Relaxed point defects in NSrCaF2K (P21/m)

Each is one defect in a periodic cell, named by the atoms that it adds and removes. Nearby atoms may have rearranged, and its site needn't be the most stable one. Unless it was free, the lattice is the bulk crystal's, which may come from another functional.

One F vacancy (Ca8F15K8N8Sr8, charge +1), loosely relaxed in r2SCAN:
47
Lattice="6.351 -7.3181 0.015 -6.351 -7.3181 -0.015 6.3613 0 -9.0713" pbc="T T T"
N 8.02 -11.895 -9.051
N 1.665 -8.234 -9.066
N 4.708 -6.402 -8.988
Ca 3.689 -11.893 -7.865
Ca 3.753 -8.349 -7.877
Ca 3.758 -4.457 -7.875
Ca 10.038 -8.238 -7.841
Sr 6.898 -10.079 -7.7
Sr 0.417 -6.405 -7.749
Sr 6.891 -6.408 -7.693
Sr 6.899 -2.726 -7.691
F 2.731 -10.032 -6.179
F 9.075 -6.4 -6.19
F 2.724 -2.767 -6.179
F 5.792 -11.907 -6.076
F 5.763 -8.251 -6.091
F -0.557 -8.213 -6.09
F 5.757 -4.563 -6.093
K 1.648 -11.899 -4.574
K 7.998 -8.219 -4.556
K 4.738 -10.074 -4.505
K 1.59 -8.296 -4.522
K -1.64 -6.404 -4.517
K 4.811 -6.407 -4.496
K 1.587 -4.511 -4.52
K 4.737 -2.735 -4.511
F 0.596 -10.082 -2.966
F 0.589 -6.408 -3.02
F 6.942 -6.399 -2.972
F 0.6 -2.726 -2.964
F 3.649 -11.881 -2.888
F -2.701 -8.244 -2.901
F 3.65 -8.197 -2.94
F 3.653 -4.615 -2.943
Sr -0.52 -11.885 -1.384
Sr -0.522 -8.22 -1.379
Sr 5.833 -8.242 -1.379
Sr -0.522 -4.594 -1.386
Ca 2.647 -10.062 -1.259
Ca 2.64 -6.402 -1.262
Ca 2.647 -2.753 -1.257
Ca -3.686 -6.407 -1.194
N -1.641 -10.077 -0.023
N 1.649 -8.239 -0.035
N 4.692 -6.41 0.011
N 1.642 -4.57 -0.03
N -1.638 -2.73 -0.025

One F vacancy (Ca8F15K8N8Sr8, charge -1), loosely relaxed in r2SCAN:
47
Lattice="6.351 -7.3181 0.015 -6.351 -7.3181 -0.015 6.3613 0 -9.0713" pbc="T T T"
N 4.708 -10.061 -9.053
N 11.059 -6.409 -9.052
N 4.711 -2.746 -9.049
Ca 3.694 -8.219 -7.867
Ca 3.688 -4.59 -7.869
Ca 3.703 -11.894 -7.83
Ca 10.047 -8.241 -7.807
Sr 6.909 -10.062 -7.714
Sr 0.544 -6.404 -7.726
Sr 6.871 -6.412 -7.702
Sr 6.905 -2.735 -7.705
F 5.668 -11.858 -6.161
F 2.702 -10.221 -6.204
F -0.688 -8.266 -6.17
F 9.061 -6.4 -6.168
F 2.693 -2.587 -6.198
F 5.93 -8.261 -6.073
F 5.938 -4.55 -6.077
K 4.719 -10.018 -4.561
K -1.584 -6.401 -4.563
K 4.71 -2.8 -4.561
K 1.665 -11.918 -4.52
K 1.576 -8.3 -4.519
K 8.016 -8.202 -4.511
K 4.8 -6.403 -4.483
K 1.569 -4.507 -4.521
F 0.531 -10.121 -2.971
F 0.547 -2.683 -2.968
F 3.698 -11.88 -2.917
F -2.654 -8.243 -2.933
F 0.53 -6.406 -2.933
F 7.02 -6.407 -2.901
F 3.649 -8.314 -2.849
F 3.636 -4.501 -2.842
Sr -0.542 -11.888 -1.376
Sr -0.524 -8.24 -1.379
Sr 5.815 -8.243 -1.356
Sr -0.517 -4.561 -1.38
Ca -3.701 -6.409 -1.264
Ca 2.673 -10.038 -1.245
Ca 2.653 -6.398 -1.242
Ca 2.661 -2.77 -1.247
N 1.648 -11.89 -0.061
N -4.699 -8.239 -0.068
N 1.65 -8.228 -0.039
N -1.641 -6.402 -0.026
N 1.644 -4.578 -0.026

One N vacancy (Ca8F16K8N7Sr8, charge +3), relaxed in r2SCAN:
47
Lattice="6.351 -7.3181 0.015 -6.351 -7.3181 -0.015 6.3613 0 -9.0713" pbc="T T T"
N 4.718 -9.991 -9.06
N 4.721 -2.816 -9.06
N 11.062 -6.403 -9.046
Ca 3.724 -11.92 -7.832
Ca 10.08 -8.205 -7.817
Sr 6.85 -10.04 -7.675
Ca 3.579 -8.468 -7.668
Sr 0.561 -6.403 -7.698
Ca 3.578 -4.338 -7.668
Sr 6.851 -2.763 -7.672
Sr 7.087 -6.403 -7.589
F 2.84 -6.403 -6.298
F 2.702 -10.064 -6.19
F 5.701 -8.183 -6.184
F 9.086 -6.4 -6.19
F 5.687 -4.626 -6.189
F 2.701 -2.744 -6.19
F 5.764 -11.879 -6.136
F -0.59 -8.248 -6.147
K 1.638 -11.878 -4.562
K 1.632 -8.188 -4.567
K -1.602 -6.401 -4.566
K 1.634 -4.619 -4.566
K 4.741 -10.068 -4.515
K 7.994 -8.244 -4.546
K 4.739 -6.405 -4.483
K 4.733 -2.74 -4.511
F 0.618 -10.077 -2.972
F 0.627 -2.726 -2.966
F 3.643 -8.257 -2.868
F 0.517 -6.402 -2.903
F 6.971 -6.402 -2.933
F 3.643 -4.552 -2.866
F 3.675 -11.983 -2.824
F -2.674 -8.134 -2.835
Sr -0.408 -8.392 -1.505
Sr -0.407 -4.414 -1.505
Sr -0.567 -11.916 -1.376
Sr 5.787 -8.208 -1.361
Ca -3.937 -6.401 -1.421
Ca 2.691 -10.098 -1.269
Ca 2.643 -6.405 -1.267
Ca 2.688 -2.708 -1.268
N 1.725 -11.923 -0.025
N -4.622 -8.198 -0.039
N 1.585 -8.208 -0.011
N 1.582 -4.599 -0.009

One N vacancy (Ca8F16K8N7Sr8, charge +1), relaxed in r2SCAN:
47
Lattice="6.351 -7.3181 0.015 -6.351 -7.3181 -0.015 6.3613 0 -9.0713" pbc="T T T"
N 4.712 -10.04 -9.056
N 11.06 -6.402 -9.05
N 4.712 -2.769 -9.057
Ca 3.706 -11.908 -7.846
Ca 3.624 -8.356 -7.786
Ca 10.061 -8.22 -7.832
Ca 3.627 -4.453 -7.779
Sr 6.874 -10.056 -7.691
Sr 0.534 -6.405 -7.697
Sr 6.995 -6.403 -7.656
Sr 6.873 -2.75 -7.688
F 2.723 -10.007 -6.197
F 2.698 -6.393 -6.176
F 9.08 -6.398 -6.163
F 2.722 -2.789 -6.2
F 5.754 -11.895 -6.107
F -0.595 -8.233 -6.12
F 5.817 -8.241 -6.087
F 5.802 -4.562 -6.095
K 1.646 -11.869 -4.568
K 7.998 -8.251 -4.553
K 1.62 -8.215 -4.559
K 1.616 -4.583 -4.557
K 4.743 -10.054 -4.52
K -1.613 -6.405 -4.5
K 4.749 -6.401 -4.534
K 4.739 -2.754 -4.518
F 0.591 -10.062 -2.984
F 0.594 -2.741 -2.977
F 3.647 -11.849 -2.891
F -2.704 -8.274 -2.905
F 3.655 -8.23 -2.898
F 0.599 -6.403 -2.949
F 7.001 -6.405 -2.943
F 3.65 -4.577 -2.895
Sr -0.546 -11.904 -1.386
Sr -0.48 -8.318 -1.424
Sr 5.805 -8.22 -1.368
Sr -0.481 -4.495 -1.419
Ca 2.666 -10.077 -1.257
Ca -3.832 -6.404 -1.32
Ca 2.652 -6.406 -1.267
Ca 2.665 -2.735 -1.259
N 1.672 -11.909 -0.023
N -4.679 -8.217 -0.041
N 1.619 -8.222 -0.021
N 1.618 -4.586 -0.021

One N vacancy (Ca8F16K8N7Sr8, charge +2, atomic moments summing to 0.3 μB), relaxed in r2SCAN:
47
Lattice="6.351 -7.3181 0.015 -6.351 -7.3181 -0.015 6.3613 0 -9.0713" pbc="T T T"
N 4.713 -10.012 -9.057
N 11.06 -6.402 -9.052
N 4.714 -2.795 -9.059
Ca 3.718 -11.911 -7.842
Ca 10.073 -8.215 -7.828
Sr 6.863 -10.055 -7.687
Ca 3.606 -8.401 -7.733
Sr 0.543 -6.404 -7.698
Ca 3.608 -4.403 -7.73
Sr 6.863 -2.748 -7.685
Sr 7.03 -6.404 -7.637
F 2.714 -10.014 -6.199
F 2.778 -6.401 -6.237
F 9.06 -6.401 -6.182
F 2.714 -2.785 -6.2
F 5.76 -11.887 -6.118
F -0.592 -8.24 -6.131
F 5.765 -8.212 -6.131
F 5.749 -4.596 -6.139
K 1.637 -11.865 -4.566
K 1.627 -8.194 -4.562
K 1.627 -4.609 -4.561
K 4.737 -10.062 -4.516
K 7.991 -8.257 -4.549
K -1.618 -6.403 -4.545
K 4.751 -6.404 -4.502
K 4.734 -2.746 -4.514
F 0.594 -10.053 -2.973
F 0.599 -2.752 -2.967
F 3.661 -11.917 -2.863
F -2.686 -8.2 -2.875
F 3.652 -8.238 -2.882
F 0.548 -6.404 -2.934
F 7.005 -6.403 -2.927
F 3.652 -4.568 -2.881
Sr -0.45 -8.342 -1.45
Sr -0.549 -11.903 -1.376
Sr 5.802 -8.221 -1.36
Ca -3.874 -6.403 -1.364
Sr -0.449 -4.469 -1.45
Ca 2.672 -10.082 -1.264
Ca 2.648 -6.405 -1.268
Ca 2.672 -2.727 -1.264
N 1.704 -11.918 -0.022
N -4.647 -8.207 -0.039
N 1.605 -8.217 -0.015
N 1.604 -4.589 -0.013

One K vacancy (Ca8F16K7N8Sr8, charge -1), loosely relaxed in r2SCAN:
47
Lattice="6.351 -7.3181 0.015 -6.351 -7.3181 -0.015 6.3613 0 -9.0713" pbc="T T T"
N 4.713 -10.063 -9.062
N 4.713 -2.747 -9.06
N 11.051 -6.411 -9.036
Ca 3.69 -11.884 -7.847
Ca 10.034 -8.251 -7.83
Ca 3.708 -8.21 -7.834
Ca 3.702 -4.598 -7.833
Sr 6.889 -10.078 -7.71
Sr 0.542 -6.401 -7.718
Sr 6.847 -6.404 -7.671
Sr 6.887 -2.74 -7.712
F 2.675 -6.403 -6.279
F 2.702 -10.103 -6.166
F 5.808 -8.296 -6.196
F 9.065 -6.407 -6.151
F 5.807 -4.521 -6.193
F 2.702 -2.71 -6.157
F 5.813 -11.892 -6.053
F -0.535 -8.239 -6.072
K 1.55 -11.93 -4.564
K 1.744 -8.187 -4.572
K 1.744 -4.627 -4.568
K 4.744 -9.979 -4.535
K 7.897 -8.2 -4.547
K -1.611 -6.41 -4.523
K 4.747 -2.837 -4.533
F 0.581 -10.047 -3.008
F -2.694 -8.273 -2.962
F 0.602 -6.408 -2.997
F 0.577 -2.771 -3.013
F 3.66 -11.867 -2.945
F 3.588 -8.375 -2.78
F 7.119 -6.406 -2.828
F 3.586 -4.434 -2.777
Sr -0.555 -11.914 -1.405
Sr -0.529 -8.235 -1.385
Sr 5.8 -8.223 -1.395
Sr -0.526 -4.575 -1.382
Ca -3.71 -6.41 -1.276
Ca 2.661 -10.048 -1.235
Ca 2.646 -6.408 -1.24
Ca 2.657 -2.757 -1.235
N 1.647 -11.905 -0.036
N -4.708 -8.225 -0.042
N 1.635 -8.225 -0.007
N -1.644 -6.405 -0.011
N 1.64 -4.587 -0.007

One Sr vacancy (Ca8F16K8N8Sr7, charge -2), loosely relaxed in r2SCAN:
47
Lattice="6.351 -7.3181 0.015 -6.351 -7.3181 -0.015 6.3613 0 -9.0713" pbc="T T T"
N 4.736 -10.097 -9.04
N 7.968 -8.219 -9.041
N 4.692 -6.404 -9.046
N 7.965 -4.581 -9.034
N 4.735 -2.711 -9.042
Ca 3.759 -11.966 -7.85
Ca 3.619 -8.222 -7.854
Ca 3.615 -4.587 -7.855
Ca 10.11 -8.165 -7.834
Sr 6.905 -10.15 -7.706
Sr 6.86 -6.404 -7.669
Sr 6.9 -2.644 -7.71
F 2.672 -9.949 -6.149
F -0.787 -8.424 -6.052
F 2.97 -6.387 -6.099
F 9.067 -6.398 -6.14
F 2.677 -2.846 -6.145
F 5.562 -11.695 -6.041
F 5.903 -8.208 -6.002
F 5.907 -4.595 -5.999
K 1.508 -8.118 -4.718
K 1.504 -4.676 -4.71
K -1.545 -6.4 -4.635
K 1.705 -11.846 -4.51
K 4.702 -9.926 -4.473
K 8.056 -8.269 -4.501
K 4.703 -2.878 -4.469
K 4.822 -6.404 -4.398
F 3.791 -11.869 -3.007
F 0.569 -9.995 -3.05
F -2.559 -8.252 -3.025
F 0.55 -6.404 -2.984
F 0.569 -2.801 -3.046
F 3.508 -8.196 -2.943
F 7.02 -6.404 -2.921
F 3.509 -4.613 -2.947
Sr -0.561 -8.264 -1.344
Ca 2.579 -6.399 -1.252
Sr -0.558 -4.548 -1.342
Sr -0.465 -11.967 -1.241
Ca 2.676 -9.951 -1.241
Sr 5.892 -8.158 -1.22
Ca 2.679 -2.859 -1.244
Ca -3.774 -6.403 -1.137
N 1.753 -11.744 -0.163
N -4.592 -8.382 -0.179
N 4.539 -6.404 -0.101

One Ca vacancy (Ca7F16K8N8Sr8, charge -2), loosely relaxed in r2SCAN:
47
Lattice="6.351 -7.3181 0.015 -6.351 -7.3181 -0.015 6.3613 0 -9.0713" pbc="T T T"
N 4.667 -10.1 -9.061
N 4.703 -6.406 -9.067
N 4.666 -2.708 -9.061
N 7.853 -8.425 -8.998
N 7.852 -4.388 -8.991
N 11.262 -6.409 -8.887
Ca 3.582 -12.003 -8.06
Ca 9.929 -8.127 -8.04
Ca 3.711 -8.261 -7.845
Sr 6.905 -6.407 -7.839
Ca 3.713 -4.548 -7.848
Sr 6.846 -10.164 -7.671
Sr 0.639 -6.406 -7.665
Sr 6.844 -2.644 -7.674
F 8.975 -6.404 -6.258
F 2.653 -9.921 -6.072
F 5.738 -8.228 -6.075
F 2.773 -6.407 -6.104
F 5.739 -4.579 -6.074
F 2.652 -2.896 -6.068
F -0.313 -8.163 -5.954
F 6.037 -11.968 -5.942
K -1.719 -6.408 -4.673
K 1.588 -11.855 -4.619
K 4.796 -10.194 -4.611
K 7.94 -8.277 -4.607
K 4.792 -2.619 -4.607
K 4.734 -6.407 -4.443
K 1.731 -8.125 -4.339
K 1.726 -4.69 -4.337
F 0.219 -6.407 -3.088
F 3.611 -11.941 -2.973
F 0.614 -10.065 -2.973
F 3.886 -8.506 -3.016
F -2.744 -8.196 -2.984
F 6.947 -6.409 -3.021
F 3.88 -4.31 -3.016
F 0.617 -2.749 -2.974
Sr -0.505 -8.233 -1.379
Sr -0.503 -4.578 -1.377
Sr -0.567 -11.944 -1.347
Sr 5.789 -8.19 -1.334
Ca -3.673 -6.406 -1.272
Ca 2.608 -10.06 -1.242
Ca 2.605 -2.757 -1.243
N 1.687 -11.915 -0.053
N -4.661 -8.215 -0.067

One Ca vacancy (Ca7F16K8N8Sr8, charge -1, atomic moments summing to 0.7 μB), loosely relaxed in r2SCAN:
47
Lattice="6.351 -7.3181 0.015 -6.351 -7.3181 -0.015 6.3613 0 -9.0713" pbc="T T T"
N 4.673 -10.1 -9.058
N 4.704 -6.399 -9.07
N 4.695 -2.716 -9.058
N 7.846 -8.38 -8.972
N 7.882 -4.424 -8.998
N 11.254 -6.379 -8.882
Ca 3.661 -11.973 -7.967
Ca 9.93 -8.104 -8.019
Ca 3.713 -8.266 -7.845
Ca 3.703 -4.544 -7.843
Sr 6.863 -10.151 -7.679
Sr 0.626 -6.408 -7.673
Sr 6.846 -6.448 -7.738
Sr 6.842 -2.664 -7.681
F 8.985 -6.384 -6.239
F 2.665 -9.972 -6.127
F 5.736 -8.203 -6.076
F 2.775 -6.41 -6.131
F 5.76 -4.601 -6.089
F 2.677 -2.863 -6.114
F 5.975 -11.95 -6.004
F -0.335 -8.22 -6.027
K -1.701 -6.429 -4.681
K 1.596 -11.857 -4.586
K 4.798 -10.174 -4.603
K 7.946 -8.28 -4.593
K 4.798 -2.644 -4.599
K 1.717 -8.143 -4.376
K 4.701 -6.401 -4.397
K 1.702 -4.667 -4.398
F 0.234 -6.393 -3.098
F 3.634 -11.939 -2.95
F 0.622 -10.052 -2.963
F 3.838 -8.533 -2.98
F -2.729 -8.211 -2.959
F 6.951 -6.415 -2.989
F 3.817 -4.283 -2.98
F 0.628 -2.764 -2.955
Sr -0.556 -11.918 -1.361
Sr -0.497 -8.219 -1.387
Sr -0.577 -4.587 -1.409
Ca 2.623 -10.052 -1.258
Sr 5.783 -8.195 -1.342
Ca -3.684 -6.411 -1.267
Ca 2.681 -2.714 -1.303
N 1.687 -11.905 -0.054
N -4.667 -8.273 -0.065

One interstitial F atom (Ca8F17K8N8Sr8, charge -1), loosely relaxed in r2SCAN:
49
Lattice="6.351 -7.3181 0.015 -6.351 -7.3181 -0.015 6.3613 0 -9.0713" pbc="T T T"
Ca 3.676 -11.861 -7.935
Ca 3.666 -8.266 -7.937
Ca 10.02 -8.211 -7.907
Ca 3.673 -4.595 -7.934
Sr 6.855 -10.061 -7.802
Sr 0.536 -6.422 -7.816
Sr 6.888 -6.387 -7.806
Sr 6.896 -2.748 -7.829
F 2.771 -10.062 -6.402
F -0.498 -8.314 -6.251
F 2.699 -6.349 -6.261
F 2.588 -2.748 -6.26
F 5.822 -11.933 -6.188
F 5.828 -8.193 -6.186
F 9.048 -6.455 -6.242
F 5.854 -4.503 -6.233
K 4.844 -10.064 -4.701
K -1.533 -6.565 -4.744
K 4.815 -6.25 -4.723
K 4.632 -2.75 -4.727
K 1.685 -11.871 -4.579
K 1.692 -8.252 -4.58
K 7.958 -8.207 -4.601
K 1.608 -4.603 -4.62
F 2.84 -10.065 -3.402
F 0.152 -10.062 -3.106
F 0.568 -6.412 -3.066
F 6.919 -6.396 -3.052
F 0.574 -2.75 -3.067
F 3.803 -12.507 -2.973
F -2.721 -8.334 -3.02
F 3.8 -7.628 -2.968
F 3.624 -4.481 -3.003
Sr -0.563 -11.898 -1.476
Sr -0.562 -8.228 -1.474
Sr 5.778 -8.216 -1.465
Sr -0.579 -4.598 -1.468
Ca -3.693 -6.421 -1.355
Ca 2.651 -2.743 -1.367
Ca 2.65 -6.385 -1.344
Ca 2.617 -10.066 -1.23
N -4.718 -8.243 -0.156
N 1.616 -11.916 -0.101
N -1.66 -10.062 -0.075
N 1.62 -8.212 -0.102
N 1.64 -4.564 -0.139
N -1.664 -2.739 -0.058
N -1.67 -6.409 -0.011
N 4.679 -6.407 0

One interstitial N atom (Ca8F16K8N9Sr8, charge +1, atomic moments summing to 1.2 μB), loosely relaxed in r2SCAN:
49
Lattice="6.351 -7.3181 0.015 -6.351 -7.3181 -0.015 6.3613 0 -9.0713" pbc="T T T"
N 4.727 -2.707 -9.064
N 8.055 -11.856 -9.038
N 8.062 -8.197 -9.038
N 4.703 -6.419 -9.043
N 11.074 -6.314 -9.022
N 5.129 -9.989 -8.533
Ca 3.601 -11.926 -7.824
Ca 10.134 -8.171 -7.805
Ca 3.585 -8.12 -7.823
Ca 3.778 -4.555 -7.819
Sr 6.875 -6.386 -7.682
Sr 0.541 -6.345 -7.68
Sr 6.858 -2.702 -7.691
Sr 7.262 -10.025 -7.475
F 2.731 -10.032 -6.258
F 2.752 -6.483 -6.196
F 9.103 -6.254 -6.195
F -0.567 -8.198 -6.104
F 5.786 -4.527 -6.091
F 5.944 -11.881 -6.007
F 5.958 -8.16 -5.997
F 2.886 -2.713 -6.04
K 4.761 -10.021 -4.591
K 1.637 -8.239 -4.553
K 1.64 -11.815 -4.548
K 8.067 -8.122 -4.499
K 4.775 -6.378 -4.511
K -1.572 -6.343 -4.532
K 1.703 -4.616 -4.527
K 4.817 -2.704 -4.395
F 0.568 -2.716 -3.021
F 3.663 -11.841 -2.9
F 0.629 -10.024 -2.878
F 3.653 -8.202 -2.899
F -2.649 -8.095 -2.9
F 0.613 -6.429 -2.927
F 6.95 -6.307 -2.923
F 3.678 -4.607 -2.886
Sr 5.767 -8.168 -1.375
Sr -0.582 -4.571 -1.376
Ca 2.308 -2.716 -1.418
Sr -0.44 -11.9 -1.349
Sr -0.445 -8.149 -1.336
Ca -3.694 -6.384 -1.27
Ca 2.665 -6.357 -1.252
Ca 2.674 -10.029 -1.228
N -2.067 -10.048 -0.4
N -4.738 -8.198 -0.069
N 1.621 -4.533 -0.047

One interstitial N atom (Ca8F16K8N9Sr8, charge +3), relaxed in r2SCAN:
49
Lattice="6.351 -7.3181 0.015 -6.351 -7.3181 -0.015 6.3613 0 -9.0713" pbc="T T T"
N 8.095 -11.923 -9.054
N 11.071 -6.396 -9.048
N 4.704 -2.798 -9.021
N 4.422 -5.937 -8.713
Ca 3.715 -11.908 -7.831
Ca 10.066 -8.142 -7.785
Sr 6.82 -10.001 -7.677
Ca 3.601 -8.415 -7.73
Sr 0.556 -6.42 -7.663
Sr 6.876 -2.766 -7.667
Sr 7.038 -6.385 -7.642
Ca 3.525 -4.212 -7.545
F 2.748 -10.064 -6.245
F 5.669 -8.19 -6.214
F 2.72 -6.374 -6.178
F 9.088 -6.427 -6.23
F 5.751 -11.869 -6.146
F -0.604 -8.246 -6.141
F 5.733 -4.58 -6.123
F 2.647 -2.629 -6.131
K 1.687 -11.933 -4.6
K 1.661 -8.231 -4.583
K 4.737 -10.073 -4.513
K 7.942 -8.209 -4.52
K -1.604 -6.405 -4.535
K 4.731 -6.411 -4.503
K 1.609 -4.581 -4.531
K 4.739 -2.744 -4.496
F 0.707 -10.197 -3.016
F 3.66 -8.287 -2.854
F -2.703 -8.213 -2.875
F 0.583 -6.419 -2.934
F 6.987 -6.403 -2.886
F 3.662 -4.576 -2.856
F 0.591 -2.728 -2.935
F 3.677 -11.959 -2.797
Sr -0.325 -8.498 -1.617
Sr -0.406 -4.463 -1.457
Sr -0.544 -11.957 -1.4
Sr 5.807 -8.225 -1.353
Ca -3.883 -6.436 -1.373
Ca 2.726 -10.13 -1.274
Ca 2.652 -6.397 -1.281
Ca 2.676 -2.708 -1.28
N -1.488 -6.784 -0.327
N -1.623 -10.01 -0.028
N -4.66 -8.218 -0.026
N 1.609 -8.232 -0.031
N 1.623 -4.585 -0.014

One interstitial N atom (Ca8F16K8N9Sr8, charge -1), loosely relaxed in r2SCAN:
49
Lattice="6.351 -7.3181 0.015 -6.351 -7.3181 -0.015 6.3613 0 -9.0713" pbc="T T T"
N 4.684 -10.011 -9.053
N 8.103 -4.554 -9.056
N 4.689 -2.803 -9.056
N 11.05 -6.418 -9.047
N 5.229 -6.409 -8.608
Ca 3.637 -8.132 -7.956
Ca 3.644 -4.687 -7.953
Ca 3.745 -11.844 -7.837
Ca 10.089 -8.313 -7.818
Sr 6.872 -10.011 -7.713
Sr 0.468 -6.405 -7.734
Sr 6.871 -2.796 -7.706
Sr 7.174 -6.41 -7.513
F 2.675 -6.391 -6.251
F 2.711 -10 -6.174
F 2.704 -2.775 -6.17
F 5.778 -11.912 -6.061
F -0.577 -8.207 -6.074
F 5.984 -8.301 -5.95
F 9.211 -6.368 -5.995
F 5.971 -4.511 -5.96
K 4.755 -6.403 -4.66
K 1.621 -8.212 -4.573
K 1.623 -4.583 -4.578
K 1.686 -11.822 -4.515
K 4.761 -10.031 -4.54
K 8.048 -8.28 -4.499
K 4.765 -2.775 -4.54
K -1.576 -6.401 -4.357
F 0.575 -9.996 -2.962
F -2.691 -8.428 -2.964
F 3.657 -8.174 -2.975
F 6.87 -6.401 -3.045
F 3.653 -4.626 -2.977
F 0.576 -2.807 -2.968
F 3.656 -11.693 -2.948
F 0.653 -6.401 -2.946
Sr -0.63 -11.84 -1.392
Sr 5.731 -8.3 -1.384
Ca -4.051 -6.408 -1.416
Sr -0.535 -8.15 -1.287
Sr -0.527 -4.669 -1.285
Ca 2.62 -10.105 -1.241
Ca 2.655 -6.403 -1.222
Ca 2.618 -2.717 -1.244
N -2.191 -6.408 -0.436
N 1.499 -11.871 -0.058
N -4.856 -8.264 -0.076
N 1.746 -8.256 0.003

One interstitial N atom (Ca8F16K8N9Sr8, charge -3), loosely relaxed in r2SCAN:
49
Lattice="6.351 -7.3181 0.015 -6.351 -7.3181 -0.015 6.3613 0 -9.0713" pbc="T T T"
N 4.593 -6.472 -9.05
Ca 3.565 -4.665 -7.86
Ca 9.951 -8.324 -7.841
Ca 3.485 -11.909 -7.726
Sr 6.733 -10.179 -7.728
Ca 3.532 -8.515 -7.712
Sr 0.409 -6.528 -7.737
Sr 6.763 -6.487 -7.678
Sr 6.824 -2.875 -7.595
N 2.598 -10.191 -6.264
F 9.264 -6.673 -6.308
F 5.585 -8.503 -6.231
F 2.474 -6.336 -6.181
F 5.167 -4.39 -6.22
F 5.847 -12.022 -6.052
F -0.761 -8.269 -6.119
F 2.521 -2.768 -6.146
F 6.774 -6.285 -5.36
K 1.507 -8.319 -4.616
K 4.517 -6.524 -4.62
K 4.609 -10.155 -4.532
K 7.861 -8.262 -4.531
K -1.726 -6.404 -4.532
K 1.548 -4.609 -4.516
K 4.598 -2.732 -4.471
K 1.597 -11.811 -4.365
F 0.441 -6.462 -3.013
F 0.539 -2.818 -2.961
F 0.391 -10.046 -2.918
F 3.504 -8.261 -2.883
F -2.798 -8.223 -2.932
F 3.575 -4.655 -2.949
F 3.617 -12.003 -2.822
F 6.945 -6.532 -2.691
Sr -0.675 -12.01 -1.379
Sr 5.713 -8.353 -1.368
Sr -0.684 -8.299 -1.35
Sr -0.654 -4.661 -1.356
Ca 2.51 -10.141 -1.235
Ca -3.828 -6.545 -1.219
Ca 2.554 -6.508 -1.218
Ca 2.519 -2.851 -1.22
N -1.75 -10.161 -0.096
N -4.849 -8.346 -0.07
N 1.519 -4.692 -0.111
N -1.823 -2.836 -0.063
N 1.501 -11.987 -0.037
N 1.515 -8.33 -0.023
N 4.603 -6.53 -0.024

One interstitial N atom (Ca8F16K8N9Sr8, charge +2, atomic moments summing to 0.6 μB), loosely relaxed in r2SCAN:
49
Lattice="6.351 -7.3181 0.015 -6.351 -7.3181 -0.015 6.3613 0 -9.0713" pbc="T T T"
N 4.743 -2.704 -9.069
N 8.017 -11.839 -9.042
N 8.042 -8.186 -9.034
N 4.709 -6.412 -9.028
N 11.084 -6.32 -9.028
N 5.117 -9.98 -8.569
Ca 3.595 -11.967 -7.78
Ca 10.145 -8.191 -7.794
Ca 3.797 -4.522 -7.802
Ca 3.602 -8.046 -7.73
Sr 6.874 -6.382 -7.654
Sr 0.53 -6.329 -7.683
Sr 6.884 -2.73 -7.682
Sr 7.269 -10.005 -7.461
F 2.75 -10.025 -6.271
F 2.734 -6.458 -6.192
F 9.105 -6.265 -6.198
F 5.916 -11.876 -6.05
F -0.553 -8.191 -6.139
F 5.778 -4.525 -6.097
F 2.9 -2.72 -6.068
F 5.876 -8.18 -6.044
K 1.648 -11.814 -4.552
K 4.744 -10.037 -4.571
K 1.638 -8.244 -4.54
K 8.046 -8.124 -4.519
K 4.765 -6.362 -4.503
K -1.57 -6.35 -4.532
K 1.69 -4.617 -4.528
K 4.829 -2.679 -4.417
F 0.553 -2.717 -3.022
F 3.65 -11.869 -2.868
F 0.625 -10.028 -2.859
F 3.66 -8.189 -2.876
F -2.663 -8.101 -2.895
F 0.62 -6.426 -2.914
F 6.964 -6.325 -2.92
F 3.672 -4.535 -2.862
Ca 2.298 -2.767 -1.465
Sr -0.426 -11.942 -1.405
Sr 5.769 -8.185 -1.385
Sr -0.436 -8.139 -1.37
Sr -0.588 -4.572 -1.385
Ca -3.66 -6.405 -1.282
Ca 2.675 -6.359 -1.269
Ca 2.669 -10.013 -1.227
N -2.111 -10.037 -0.342
N -4.645 -8.243 -0.062
N 1.653 -4.545 -0.049

One interstitial N atom (Ca8F16K8N9Sr8, charge -2, atomic moments summing to 0.7 μB), loosely relaxed in r2SCAN:
49
Lattice="6.351 -7.3181 0.015 -6.351 -7.3181 -0.015 6.3613 0 -9.0713" pbc="T T T"
N 4.589 -2.825 -9.074
N 4.595 -6.484 -9.047
Ca 3.546 -11.961 -7.797
Ca 3.579 -8.442 -7.789
Ca 9.954 -8.298 -7.821
Ca 3.582 -4.664 -7.828
Sr 6.749 -10.156 -7.722
Sr 0.418 -6.507 -7.733
Sr 6.777 -6.497 -7.675
Sr 6.809 -2.862 -7.624
F 9.282 -6.61 -6.306
N 2.56 -10.175 -6.233
F 5.479 -8.539 -6.234
F 2.487 -6.358 -6.176
F 5.236 -4.397 -6.216
F 2.532 -2.777 -6.162
F 5.746 -11.997 -6.076
F -0.732 -8.265 -6.113
F 6.757 -6.373 -5.36
K 4.529 -10.175 -4.554
K 1.476 -8.275 -4.578
K 4.513 -6.504 -4.583
K 7.866 -8.303 -4.518
K -1.717 -6.432 -4.505
K 1.506 -4.601 -4.549
K 4.589 -2.74 -4.484
K 1.549 -11.89 -4.364
F 0.463 -6.444 -2.987
F 0.432 -2.834 -3.007
F 0.405 -10.059 -2.946
F 3.508 -8.322 -2.897
F -2.802 -8.243 -2.908
F 3.526 -4.632 -2.933
F 3.611 -11.974 -2.841
F 6.961 -6.529 -2.684
Sr -0.646 -11.998 -1.397
Sr -0.656 -8.305 -1.36
Sr 5.726 -8.343 -1.377
Sr -0.646 -4.655 -1.354
Ca 2.554 -10.144 -1.221
Ca -3.821 -6.524 -1.224
Ca 2.553 -6.496 -1.233
Ca 2.532 -2.852 -1.223
N -1.745 -10.164 -0.088
N 1.535 -4.677 -0.065
N 1.519 -11.972 -0.026
N -4.833 -8.345 -0.042
N 1.541 -8.329 -0.032
N 4.605 -6.507 -0.031
